Relaxed point defects in Fe3Al2Si3 (P-1)

Each is one defect in a periodic cell, named by the atoms that it adds and removes. Nearby atoms may have rearranged, and its site needn't be the most stable one. Unless it was free, the lattice is the bulk crystal's, which may come from another functional.

Si in place of one Al atom (Al39Fe60Si61, charge +1), relaxed in r2SCAN:
160
Lattice="-4.6834 -10.4252 -6.7414 -11.1973 -1.9748 6.8939 -11.6064 1.8696 -6.7258" pbc="T T T"
Fe -15.138 -8.812 -11.894
Si -15.024 -6.684 -11.08
Fe -12.756 -7.541 -10.674
Fe -17.312 -7.553 -10.644
Si -11.626 -9.307 -9.879
Si -20.752 -9.342 -9.813
Si -16.19 -9.323 -9.846
Fe -13.96 -5.311 -9.495
Si -11.684 -6.174 -9.064
Si -16.254 -6.193 -9.023
Al -9.33 -7.73 -8.568
Al -18.459 -7.772 -8.498
Al -13.89 -7.754 -8.528
Fe -16.134 -4.04 -8.253
Fe -11.571 -4.019 -8.29
Si -13.903 -4.228 -7.45
Al -6.841 -8.333 -7.078
Fe -15.107 -6.161 -7.059
Fe -10.541 -6.142 -7.095
Al -12.589 -2.195 -7.051
Fe -11.724 0.023 -7.105
Al -20.54 -8.391 -6.977
Al -15.972 -8.374 -7.012
Al -11.406 -8.354 -7.045
Fe -19.676 -6.183 -7.027
Al -8.254 -6.379 -6.386
Fe -18.252 -8.634 -6.26
Fe -13.686 -8.614 -6.293
Fe -9.118 -8.588 -6.328
Al -21.968 -6.439 -6.288
Al -17.388 -6.421 -6.31
Al -12.821 -6.4 -6.345
Fe -14.867 -2.454 -6.299
Fe -10.303 -2.435 -6.335
Al -14.001 -0.241 -6.348
Fe -22.823 -8.648 -6.222
Si -5.759 -10.498 -5.965
Si -6.938 -4.352 -5.98
Si -19.45 -10.565 -5.867
Si -14.888 -10.547 -5.904
Si -10.325 -10.525 -5.934
Si -16.07 -4.388 -5.906
Si -11.504 -4.368 -5.942
Si -24.006 -10.592 -5.832
Fe -17.221 -10.757 -5.066
Fe -12.659 -10.736 -5.099
Fe -8.095 -10.709 -5.131
Fe -18.407 -4.598 -5.071
Fe -13.838 -4.575 -5.107
Fe -9.269 -4.561 -5.141
Fe -21.78 -10.776 -5.032
Al -10.336 -7.003 -4.855
Al -5.77 -6.98 -4.876
Al -11.519 -0.847 -4.867
Al -19.466 -7.045 -4.791
Al -14.901 -7.022 -4.829
Al -16.083 -0.865 -4.832
Al -24.013 -7.073 -4.732
Si -7.984 -8.558 -4.352
Si -9.162 -2.406 -4.363
Si -21.666 -8.626 -4.251
Si -17.107 -8.603 -4.294
Si -12.544 -8.584 -4.324
Si -18.291 -2.445 -4.296
Si -13.726 -2.422 -4.328
Fe -14.833 -9.469 -3.852
Fe -10.276 -9.445 -3.882
Fe -16.016 -3.31 -3.859
Fe -11.449 -3.293 -3.893
Fe -6.878 -3.285 -3.93
Fe -19.39 -9.492 -3.813
Fe -20.58 -3.339 -3.825
Si -9.224 0.729 -3.554
Si -17.165 -5.466 -3.482
Si -12.602 -5.445 -3.513
Si -8.043 -5.435 -3.541
Si -3.479 -5.412 -3.549
Si -13.786 0.709 -3.52
Si -21.729 -5.493 -3.447
Si -13.706 -11.238 -3.056
Si -14.884 -5.071 -3.07
Si -10.323 -5.055 -3.092
Si -5.766 -5.045 -3.12
Si -18.261 -11.259 -3.018
Si -24.007 -5.124 -2.986
Si -19.448 -5.105 -3.025
Fe -8.091 -1.04 -2.76
Fe -16.039 -7.232 -2.694
Fe -11.487 -7.218 -2.702
Fe -6.916 -7.198 -2.742
Fe -17.221 -1.076 -2.689
Fe -12.655 -1.054 -2.725
Fe -20.595 -7.258 -2.645
Si -13.776 -8.088 -2.267
Si -9.207 -8.087 -2.274
Si -14.946 -1.941 -2.253
Si -10.382 -1.925 -2.287
Si -5.817 -1.907 -2.321
Si -18.312 -8.124 -2.213
Si -19.507 -1.968 -2.219
Al -12.587 -3.498 -1.75
Al -8.027 -3.483 -1.782
Al -3.465 -3.459 -1.808
Al -15.965 -9.688 -1.724
Al -11.428 -9.662 -1.739
Al -21.71 -3.548 -1.681
Al -17.148 -3.523 -1.716
Fe -13.654 -5.942 -1.471
Fe -9.096 -5.934 -1.497
Fe -14.834 0.212 -1.475
Fe -10.269 0.229 -1.512
Fe -5.705 0.248 -1.543
Fe -18.202 -5.98 -1.43
Fe -19.396 0.187 -1.44
Si -15.966 -6.15 -0.656
Si -11.438 -6.142 -0.659
Si -6.866 -6.119 -0.693
Si -12.603 0.02 -0.674
Si -8.039 0.038 -0.707
Si -3.477 0.059 -0.739
Si -20.54 -6.183 -0.597
Si -21.72 -0.023 -0.604
Si -17.166 -0.002 -0.639
Fe -12.716 -8.076 -0.253
Al -10.11 -4.108 -0.264
Al -5.546 -4.087 -0.289
Fe -13.804 -1.912 -0.281
Fe -9.242 -1.895 -0.315
Fe -4.679 -1.873 -0.346
Al -13.495 -10.291 -0.207
Fe -17.117 -8.1 -0.238
Al -19.223 -4.152 -0.193
Al -14.665 -4.116 -0.237
Fe -18.361 -1.939 -0.246
Al -11.521 -2.155 0.438
Al -6.959 -2.133 0.406
Fe -15.742 -10.494 0.542
Si -14.918 -8.355 0.484
Fe -16.934 -4.403 0.526
Fe -12.389 -4.369 0.493
Fe -7.827 -4.348 0.458
Al -20.638 -2.198 0.505
Al -16.08 -2.174 0.474
Si -13.616 -6.295 0.874
Si -9.032 -6.283 0.851
Fe -15.892 -6.571 1.696
Fe -11.382 -6.503 1.682
Al -9.04 -2.76 1.924
Al -18.153 -2.805 1.994
Al -13.6 -2.78 1.958
Si -15.795 -4.38 2.495
Si -11.246 -4.345 2.462
Fe -13.539 -5.24 2.932
Si -6.741 -1.182 3.237
Si -15.858 -1.226 3.305
Si -11.299 -1.21 3.263
Fe -14.729 -2.994 4.103
Fe -10.175 -2.97 4.07
Si -12.46 -3.856 4.541
Fe -12.335 -1.697 5.324

Al in place of one Si atom (Al41Fe60Si59, charge -1), relaxed in r2SCAN:
160
Lattice="-4.6834 -10.4252 -6.7414 -11.1973 -1.9748 6.8939 -11.6064 1.8696 -6.7258" pbc="T T T"
Si -17.352 -8.639 -12.679
Fe -15.106 -8.812 -11.926
Si -15.048 -6.683 -11.116
Fe -17.379 -7.488 -10.694
Fe -12.746 -7.534 -10.679
Si -11.643 -9.313 -9.884
Si -20.737 -9.348 -9.82
Al -16.202 -9.194 -9.738
Fe -13.966 -5.309 -9.509
Si -11.689 -6.174 -9.072
Si -16.258 -6.2 -9.044
Al -9.332 -7.729 -8.57
Al -18.46 -7.776 -8.52
Al -13.895 -7.775 -8.533
Fe -16.132 -4.041 -8.259
Fe -11.575 -4.02 -8.292
Si -13.905 -4.23 -7.459
Si -18.467 -4.251 -7.423
Al -11.408 -8.351 -7.051
Al -6.846 -8.339 -7.067
Fe -15.106 -6.164 -7.065
Fe -10.545 -6.139 -7.101
Fe -11.725 0.016 -7.106
Al -20.528 -8.398 -6.985
Al -15.956 -8.388 -6.987
Fe -19.667 -6.186 -7.033
Al -12.588 -2.195 -7.039
Al -12.822 -6.401 -6.351
Al -8.263 -6.38 -6.383
Al -14.003 -0.238 -6.357
Fe -18.244 -8.638 -6.266
Fe -13.672 -8.613 -6.279
Fe -9.131 -8.59 -6.331
Al -21.943 -6.448 -6.276
Al -17.382 -6.427 -6.323
Fe -14.868 -2.456 -6.303
Fe -10.306 -2.431 -6.333
Fe -22.805 -8.658 -6.229
Si -6.948 -4.347 -5.978
Si -19.446 -10.57 -5.873
Si -14.875 -10.556 -5.892
Si -10.328 -10.525 -5.937
Si -16.069 -4.393 -5.912
Si -11.507 -4.367 -5.943
Si -24.009 -10.591 -5.835
Fe -17.215 -10.759 -5.068
Fe -12.65 -10.739 -5.092
Fe -8.11 -10.714 -5.142
Fe -18.401 -4.605 -5.076
Fe -13.839 -4.58 -5.109
Fe -9.28 -4.556 -5.142
Fe -21.781 -10.781 -5.033
Al -10.34 -7.002 -4.86
Al -5.782 -6.977 -4.896
Al -24.026 -7.075 -4.758
Al -19.458 -7.051 -4.795
Al -14.893 -7.025 -4.823
Al -16.081 -0.871 -4.837
Al -11.511 -0.803 -4.835
Si -7.993 -8.553 -4.36
Si -9.167 -2.405 -4.357
Si -21.667 -8.628 -4.254
Si -17.105 -8.607 -4.29
Si -12.537 -8.584 -4.317
Si -18.285 -2.453 -4.296
Si -13.73 -2.429 -4.331
Fe -10.272 -9.451 -3.882
Fe -16.019 -3.323 -3.861
Fe -11.452 -3.297 -3.893
Fe -6.889 -3.274 -3.927
Fe -19.393 -9.494 -3.818
Fe -14.829 -9.476 -3.846
Fe -20.575 -3.34 -3.824
Si -3.485 -5.412 -3.578
Si -13.774 0.691 -3.555
Si -9.248 0.703 -3.553
Si -17.164 -5.473 -3.479
Si -12.602 -5.448 -3.512
Si -8.045 -5.424 -3.547
Si -21.726 -5.493 -3.441
Si -13.7 -11.242 -3.052
Si -14.884 -5.081 -3.064
Si -10.325 -5.057 -3.095
Si -5.767 -5.04 -3.127
Si -18.265 -11.26 -3.024
Si -24.009 -5.128 -2.995
Si -19.446 -5.106 -3.031
Fe -8.083 -1.045 -2.754
Fe -16.035 -7.237 -2.684
Fe -11.475 -7.214 -2.714
Fe -6.926 -7.177 -2.742
Fe -17.213 -1.083 -2.694
Fe -12.689 -1.098 -2.719
Fe -20.595 -7.256 -2.649
Si -9.203 -8.079 -2.279
Si -14.943 -1.952 -2.255
Si -10.391 -1.912 -2.285
Si -5.822 -1.905 -2.321
Si -18.324 -8.126 -2.212
Si -13.76 -8.106 -2.243
Si -19.503 -1.97 -2.219
Al -8.029 -3.483 -1.781
Al -3.466 -3.465 -1.816
Al -15.97 -9.684 -1.709
Al -11.405 -9.664 -1.74
Al -21.712 -3.548 -1.679
Al -17.148 -3.528 -1.716
Al -12.586 -3.506 -1.747
Fe -13.648 -5.952 -1.466
Fe -9.091 -5.927 -1.498
Fe -14.83 0.204 -1.478
Fe -10.215 0.208 -1.463
Fe -5.71 0.249 -1.544
Fe -18.209 -5.972 -1.434
Fe -19.383 0.184 -1.447
Si -11.418 -6.142 -0.662
Si -12.587 0.013 -0.692
Si -8.022 0.029 -0.695
Si -3.48 0.06 -0.743
Si -20.543 -6.18 -0.596
Si -15.98 -6.163 -0.631
Si -17.156 -0.007 -0.641
Fe -4.681 -1.876 -0.351
Fe -12.619 -8.075 -0.271
Al -10.104 -4.11 -0.26
Al -5.543 -4.089 -0.298
Fe -13.802 -1.919 -0.277
Fe -9.233 -1.91 -0.305
Al -13.484 -10.291 -0.219
Fe -17.185 -8.093 -0.241
Al -19.226 -4.151 -0.194
Al -14.665 -4.129 -0.228
Fe -18.358 -1.941 -0.249
Al -11.516 -2.155 0.434
Al -6.954 -2.141 0.413
Fe -15.76 -10.539 0.516
Al -14.898 -8.337 0.478
Fe -16.942 -4.391 0.524
Fe -12.382 -4.371 0.493
Fe -7.819 -4.352 0.459
Al -20.637 -2.198 0.505
Al -16.077 -2.178 0.473
Si -9.023 -6.283 0.849
Si -13.584 -6.304 0.884
Fe -15.915 -6.514 1.719
Fe -11.356 -6.494 1.687
Al -9.034 -2.764 1.929
Al -18.156 -2.803 1.991
Al -13.594 -2.78 1.959
Si -15.801 -4.36 2.496
Si -11.241 -4.34 2.464
Fe -13.528 -5.229 2.936
Si -6.732 -1.184 3.244
Si -15.866 -1.223 3.307
Si -11.3 -1.205 3.273
Fe -14.733 -2.991 4.099
Fe -10.171 -2.972 4.068
Si -12.459 -3.86 4.543
Fe -12.35 -1.708 5.315
Si -10.116 -1.893 6.114
